Relaxed structures from a DFT study of a Si dangling bond (backed by three Si, a centre of the Pb family) near the interface of SiO2 on Si(001) (model 2)

They can include metastable forms and reference structures, such as a clean host or a free molecule. Learned potentials proposed many of the starting structures, and made any amorphous part.

A periodic cell (H11O168Si334, charge -1), relaxed in HSE06:
513
Lattice="12.1738 12.1738 0 -12.1738 12.1738 0 0.0833 -0.0539 29.9199" pbc="T T T"
H -0.08 8.163 0.08
H -0.072 20.331 0.076
Si -3.13 6.944 0.241
Si -3.122 19.116 0.24
Si 7.041 10.743 0.559
Si -5.167 10.762 0.573
Si 4.11 5.226 0.691
O -4.339 7.928 0.7
O 7.841 7.927 0.696
Si 4.111 17.42 0.694
Si -11.195 12.588 0.835
Si 0.922 12.571 0.845
O -3.582 5.57 0.962
O -3.571 17.746 0.964
Si -2.104 3.009 1.118
O 3.865 6.77 1.117
Si -1.029 7.743 1.123
O -10.142 11.383 1.147
Si -2.131 15.18 1.109
O 3.901 18.967 1.099
Si -1.026 19.924 1.121
O 2.039 11.422 1.174
H 3.531 13.392 1.17
Si -7.659 13.775 1.194
Si 4.918 13.923 1.25
Si 0.005 16.269 1.236
Si 0.037 4.084 1.251
Si -1.275 11.638 1.288
Si 10.941 11.648 1.28
O 2.983 9.09 1.914
O 2.986 21.26 1.913
Si 7.312 8.841 1.967
Si -4.869 8.856 1.964
Si 6.159 12.219 2.233
Si -6.092 12.318 2.155
Si 1.188 2.326 2.303
Si -3.431 4.587 2.26
Si 1.123 14.508 2.309
Si -7.405 15.815 2.288
Si -3.448 16.755 2.262
Si 3.536 7.641 2.448
Si 4.745 15.925 2.389
Si 3.55 19.822 2.444
Si -0.12 6.06 2.49
Si -1.188 9.649 2.49
Si -9.643 10.562 2.465
Si 2.511 10.554 2.475
Si -2.264 13.322 2.503
Si 9.938 13.32 2.501
Si -0.129 18.237 2.486
Si -1.175 21.831 2.486
Si -6.583 8.011 3.537
Si 5.587 7.998 3.527
Si -5.464 16.421 3.512
Si -3.152 9.192 3.639
Si 9.036 9.188 3.635
Si -7.797 11.501 3.597
Si 4.357 11.489 3.625
Si -4.284 12.831 3.604
Si 7.943 12.832 3.65
Si 6.744 16.441 3.556
Si 2.998 3.025 3.668
Si 1.791 6.673 3.735
Si 2.954 15.174 3.686
Si 1.793 18.846 3.716
Si -1.898 5.458 3.846
Si 0.631 10.218 3.845
Si -1.906 17.628 3.839
Si 0.648 22.396 3.837
Si -0.499 1.819 3.871
Si -0.535 13.988 3.884
Si -6.043 6.125 4.906
Si -6.044 18.277 4.888
Si -7.245 9.727 5.029
Si 4.941 9.711 5.03
Si -3.701 11.01 5.01
Si 8.496 10.992 5.03
Si -8.492 13.338 4.953
Si 3.678 13.334 4.979
Si -4.868 14.646 4.978
Si 7.313 14.645 5.003
Si 2.399 4.828 5.062
Si -2.539 7.354 5.056
Si 0.041 12.107 5.134
Si 2.39 17.006 5.057
Si -2.538 19.522 5.055
Si 0.054 24.282 5.13
Si -1.191 3.648 5.165
Si 1.217 8.428 5.186
Si -1.204 15.827 5.171
Si 1.222 20.601 5.178
Si 4.294 5.479 6.31
Si -6.689 13.999 6.338
Si 4.291 17.649 6.311
Si -4.319 6.701 6.413
Si -0.679 7.886 6.444
Si -9.069 9.089 6.411
Si 3.104 9.092 6.411
Si -5.474 10.36 6.408
Si 6.706 10.358 6.413
Si -1.852 11.539 6.398
Si 10.343 11.538 6.405
Si -10.268 12.739 6.407
Si 1.891 12.734 6.418
Si 5.488 13.999 6.354
Si -3.073 15.201 6.421
Si 9.12 15.204 6.43
Si -4.327 18.869 6.402
Si -0.674 20.058 6.436
Si 0.623 4.27 6.493
Si 0.617 16.441 6.492
Si 3.685 7.268 7.746
Si -6.08 12.189 7.734
Si 6.096 12.183 7.741
Si -7.289 15.827 7.708
Si 4.883 15.829 7.716
Si 3.679 19.44 7.747
Si 1.256 2.392 7.767
Si -3.67 4.869 7.765
Si -0.032 6.086 7.821
Si -4.896 8.532 7.767
Si 7.279 8.523 7.766
Si -1.243 9.732 7.779
Si -9.691 10.921 7.769
Si 2.482 10.919 7.774
Si -2.438 13.366 7.757
Si 9.743 13.363 7.762
Si 1.252 14.568 7.771
Si -3.675 17.042 7.76
Si -0.032 18.261 7.819
Si -1.234 21.9 7.781
Si -0.584 1.774 9.113
Si 3.072 3.035 9.109
Si 1.835 6.713 9.117
Si -6.71 7.914 9.129
Si 5.465 7.916 9.131
Si -3.068 9.117 9.123
Si 9.108 9.115 9.12
Si 0.618 10.331 9.108
Si -7.881 11.571 9.114
Si 4.292 11.57 9.118
Si -4.254 12.755 9.105
Si 7.924 12.754 9.108
Si -0.591 13.947 9.111
Si 3.069 15.207 9.113
Si -5.488 16.419 9.118
Si 6.69 16.419 9.122
Si -1.857 17.63 9.149
Si 1.833 18.884 9.12
Si 0.624 22.505 9.109
Si -1.854 5.459 9.155
Si 2.445 4.871 10.447
Si -1.227 3.594 10.455
Si -6.073 6.096 10.469
Si 6.101 6.095 10.467
Si -2.448 7.315 10.486
Si 1.227 8.534 10.498
Si -7.304 9.756 10.481
Si 4.872 9.756 10.485
Si -3.648 10.945 10.483
Si 8.528 10.941 10.483
Si 0.02 12.131 10.502
Si -8.504 13.375 10.484
Si 3.669 13.375 10.488
Si -4.885 14.56 10.457
Si 7.291 14.559 10.459
Si -1.229 15.768 10.453
Si 2.443 17.044 10.45
Si -2.447 19.486 10.483
Si 1.227 20.708 10.499
Si 0.022 24.304 10.503
Si 0.604 4.247 11.775
Si 4.275 5.479 11.806
Si -4.263 6.727 11.845
Si -0.627 7.937 11.844
Si -5.479 10.367 11.831
Si 6.697 10.367 11.832
Si -3.055 15.128 11.8
Si 9.121 15.128 11.802
Si 0.601 16.419 11.775
Si 4.276 17.653 11.806
Si -4.263 18.9 11.843
Si -0.628 20.11 11.842
Si -9.128 9.186 11.855
Si 3.044 9.187 11.856
Si -1.81 11.498 11.86
Si 10.365 11.498 11.86
Si -10.313 12.736 11.863
Si 1.859 12.736 11.864
Si -6.687 13.96 11.857
Si 5.488 13.96 11.859
Si 1.248 2.439 13.122
Si -3.67 4.817 13.075
Si -0.049 6.066 13.114
Si 3.689 7.334 13.125
Si 1.248 14.612 13.123
Si -3.671 16.991 13.075
Si -0.05 18.239 13.113
Si 3.69 19.508 13.125
Si -4.823 8.601 13.204
Si 7.351 8.6 13.204
Si -2.462 13.304 13.196
Si 9.712 13.303 13.196
Si -7.267 15.828 13.159
Si 4.907 15.828 13.16
Si -1.191 9.719 13.311
Si -9.742 10.942 13.336
Si 2.432 10.942 13.336
Si -6.14 12.122 13.253
Si 6.035 12.122 13.255
Si -1.191 21.892 13.31
Si -0.575 1.79 14.43
Si -1.9 5.417 14.445
Si 1.802 6.738 14.358
Si -0.576 13.964 14.431
Si -1.901 17.59 14.444
Si 1.802 18.91 14.356
Si 3.083 3.035 14.475
Si -6.656 7.959 14.493
Si 5.518 7.959 14.493
Si 3.083 15.208 14.476
Si -5.428 16.431 14.511
Si 6.747 16.432 14.511
Si -4.301 12.685 14.582
Si 7.874 12.685 14.583
Si -3.038 9.164 14.685
Si 9.135 9.164 14.685
Si -7.907 11.495 14.738
Si 4.267 11.495 14.738
Si 0.602 10.344 14.753
Si 0.603 22.517 14.752
Si 2.547 4.98 15.66
Si 2.546 17.153 15.66
Si -1.202 3.591 15.758
Si -5.814 6.2 15.785
Si -2.771 7.107 15.839
Si -4.773 14.606 15.836
Si 7.402 14.607 15.836
Si -1.202 15.765 15.758
Si -5.814 18.374 15.785
Si -2.771 19.281 15.838
Si -8.511 13.458 15.938
Si 3.664 13.457 15.939
Si -0.02 0.145 15.997
Si 1.159 8.343 15.955
Si -0.021 12.319 15.997
Si 1.16 20.515 15.951
Si -7.315 9.562 16.102
Si 4.859 9.563 16.102
Si -3.685 10.98 16.14
Si 8.489 10.979 16.14
O -4.302 6.651 16.405
O -4.302 18.825 16.404
Si 0.615 4.481 16.916
Si 0.613 16.656 16.918
Si 4.23 6.031 16.99
Si 4.23 18.204 16.989
Si -0.69 7.279 17.1
Si -0.691 19.454 17.097
Si -2.068 12.445 17.224
Si 10.107 12.444 17.223
Si -6.615 14.157 17.174
Si 5.561 14.158 17.174
Si -2.823 14.769 17.166
Si 9.352 14.768 17.167
Si 3.209 8.21 17.27
Si -10.382 13.099 17.324
Si 1.792 13.099 17.324
Si 3.209 20.382 17.266
Si -5.428 9.962 17.528
Si 6.745 9.963 17.53
O -0.056 5.845 17.557
O -0.057 18.021 17.559
O -6.856 15.513 18.038
O 5.317 15.512 18.039
H -10.012 11.977 18.222
H 2.161 11.978 18.223
O -6.183 13.021 18.241
O 6.001 13.023 18.24
Si 1.466 3.016 18.488
O -0.844 8.054 18.509
Si 1.465 15.19 18.487
O -0.845 20.238 18.502
O -3.045 3.355 18.629
O -3.045 15.532 18.627
Si 4.278 4.408 18.662
Si 4.277 16.581 18.662
O 2.99 8.486 18.88
O 2.987 20.652 18.876
O 2.901 3.616 18.997
Si -6.16 11.608 19.006
Si 6.018 11.612 19.009
O 2.9 15.79 18.997
O -2.229 10.158 19.142
O 9.941 10.161 19.15
Si -4.89 8.406 19.343
Si 7.284 8.406 19.343
O -3.338 7.863 19.418
Si -1.673 11.655 19.382
Si 10.503 11.658 19.383
O -3.338 20.037 19.414
O -5.912 7.136 19.496
O 6.261 7.138 19.497
Si -1.919 8.637 19.535
Si -1.92 20.812 19.533
O -7.641 11.354 19.62
O 4.537 11.37 19.628
O 0.499 2.962 19.785
O -0.107 11.702 19.846
O 0.498 15.133 19.785
O -0.105 23.879 19.844
O 4.887 4.941 20.06
O 4.887 17.115 20.06
O -5.112 11.703 20.24
O 7.069 11.704 20.241
Si -3.261 15.377 20.228
Si 8.915 15.378 20.231
Si 2.939 8.308 20.49
O -4.266 14.149 20.499
O 7.908 14.152 20.508
Si 2.934 20.473 20.486
Si 5.39 6.359 20.639
H -5.109 9.227 20.554
H 7.069 9.227 20.555
O -2.528 12.228 20.631
O 9.651 12.236 20.633
Si 5.39 18.533 20.638
O -9.84 12.188 20.799
O 2.332 12.187 20.799
O -1.84 2.887 20.927
O -1.843 15.057 20.924
O 1.444 20.045 20.944
O -3.914 4.492 20.971
O 4.077 7.253 20.986
O 1.447 7.895 20.951
O -1.189 8.651 20.963
Si -8.522 11.249 20.965
Si 3.655 11.258 20.972
Si -4.05 12.635 21.012
Si 8.128 12.636 21.015
O -3.915 16.663 20.97
O 4.078 19.428 20.985
O -1.187 20.819 20.96
Si -0.259 2.771 21.186
O -8.95 9.716 21.182
O 3.244 9.721 21.188
Si -11.417 12.113 21.166
Si 0.755 12.111 21.167
Si -0.262 14.941 21.185
Si 0.027 7.909 21.73
Si 0.026 20.071 21.725
O 0.194 1.33 21.753
O -0.461 6.379 21.834
O 0.19 13.501 21.753
O -0.476 18.545 21.837
O -5.853 5.981 21.916
O -5.852 18.155 21.915
O -7.627 11.674 22.229
O 4.54 11.693 22.24
O 0.123 3.862 22.294
O 0.629 10.993 22.295
O 0.12 16.031 22.293
Si -4.824 16.949 22.297
Si 7.355 16.955 22.299
O 0.627 23.167 22.291
H -4.23 12.502 22.458
H 7.949 12.499 22.461
O -5.585 15.581 22.733
O 6.6 15.586 22.748
Si -0.164 5.287 22.972
Si -0.177 17.453 22.973
O 0.112 8.648 23.177
O 0.123 20.814 23.168
O -3.914 5.217 23.574
Si 0.045 10.221 23.569
O -3.921 17.374 23.577
Si 0.048 22.386 23.561
O 1.149 5.783 23.744
O -7.193 13.724 23.709
O 4.993 13.729 23.733
O 1.136 17.953 23.744
O 10.71 10.739 23.808
O -1.459 10.763 23.821
Si -7.566 12.162 23.762
Si 4.609 12.169 23.776
O -1.359 5.29 24.038
O -1.37 17.444 24.04
Si -6.07 14.807 24.073
Si 6.116 14.815 24.089
O -9.016 11.913 24.429
O 3.163 11.926 24.452
Si -2.754 4.79 24.63
O -6.453 11.38 24.611
O 5.724 11.377 24.616
Si -2.766 16.958 24.642
O -2.63 3.179 24.756
O -3.966 10.626 24.781
O 8.209 10.621 24.793
O -4.856 14.032 24.823
O 7.33 14.044 24.847
O -2.647 15.352 24.803
O 0.981 10.503 24.862
O 0.977 22.672 24.857
O 3.234 5.258 25.047
O 5.623 6.334 24.978
O -5.846 8.867 24.964
O 6.325 8.862 24.983
Si 9.725 11.09 25.042
O -6.727 15.902 25.043
O 3.226 17.407 25.03
O 5.605 18.521 24.97
Si -2.456 11.1 25.052
O 5.459 15.913 25.059
Si 1.65 5.414 25.22
O 9.65 12.707 25.23
Si 1.644 17.582 25.216
O -2.538 12.712 25.263
Si -5.446 10.38 25.36
Si 6.728 10.376 25.366
Si 4.742 5.084 25.513
Si -9.784 10.983 25.494
Si 2.387 10.99 25.508
Si -3.376 14.084 25.489
Si 8.832 14.088 25.461
Si 4.735 17.268 25.503
O 0.988 3.983 25.635
O 0.974 16.159 25.643
Si -6.135 7.596 25.897
Si 6.035 7.585 25.91
O -8.872 9.712 25.895
O 3.305 9.723 25.908
O -2.994 5.467 26.082
O -3.004 17.662 26.082
O 1.253 6.629 26.218
O -1.875 10.183 26.245
O 1.271 18.802 26.216
O -1.863 22.36 26.243
O 2.907 14.628 26.565
O -9.253 14.673 26.603
O 0.458 1.57 26.846
Si 1.38 2.925 26.805
O -4.814 7.237 26.751
O 7.348 7.242 26.781
Si 1.379 15.089 26.797
O -7.336 7.904 26.929
O 4.819 7.891 26.926
O -10.031 11.769 26.877
O 2.127 11.766 26.895
O 0.445 13.744 26.858
O -5.512 10.532 26.982
O 6.661 10.544 26.991
O 8.777 14.386 27.043
O 4.754 5.12 27.121
O -3.485 14.372 27.067
O 4.731 17.311 27.118
H 3.618 14.799 27.187
Si -3.912 6.019 27.298
Si -8.444 9.006 27.298
Si 3.718 8.994 27.301
H -8.565 14.78 27.266
Si -3.917 18.192 27.311
O -0.17 8.515 27.523
O -0.152 20.686 27.515
Si 1.072 7.439 27.61
Si -1.064 9.884 27.599
Si 1.092 19.613 27.607
Si -1.041 22.058 27.59
Si -11.266 12.412 27.686
Si 0.888 12.41 27.698
O -4.87 16.968 27.788
O 7.293 16.973 27.77
O 2.407 8.306 27.94
O -0.185 11.22 27.867
O 2.426 20.476 27.941
O -0.162 23.391 27.855
O 5.419 15.075 28.101
O 1.113 3.712 28.172
O -6.757 15.079 28.178
O 1.172 15.875 28.174
Si -6.405 16.658 28.192
Si 5.761 16.665 28.163
O 4.427 10.03 28.337
O -7.747 10.056 28.321
O -6.624 12.47 28.295
O 5.489 12.452 28.298
Si -6.332 10.876 28.374
Si 5.834 10.856 28.379
O 9.293 12.333 28.538
O -3.049 6.579 28.552
O -2.926 12.336 28.553
Si -3.37 13.894 28.595
Si 8.875 13.894 28.563
O -3.037 18.756 28.552
O 0.921 18.459 28.748
O 0.902 6.291 28.753
O -2.185 9.801 28.784
O -2.159 21.973 28.78
Si 5.854 13.834 29.064
O -10.892 12.909 29.178
O 1.264 12.901 29.195
Si -6.374 13.83 29.182
Si 1.304 4.803 29.326
O 7.446 13.982 29.303
Si 1.306 16.973 29.329
O -2.318 2.66 29.431
O -4.76 13.995 29.393
O -2.341 14.83 29.424
Si -2.809 11.095 29.622
Si 9.411 11.098 29.619
O -6.695 17.348 29.612
O 5.475 17.285 29.615
O 2.87 4.751 29.764
O 2.865 16.916 29.809
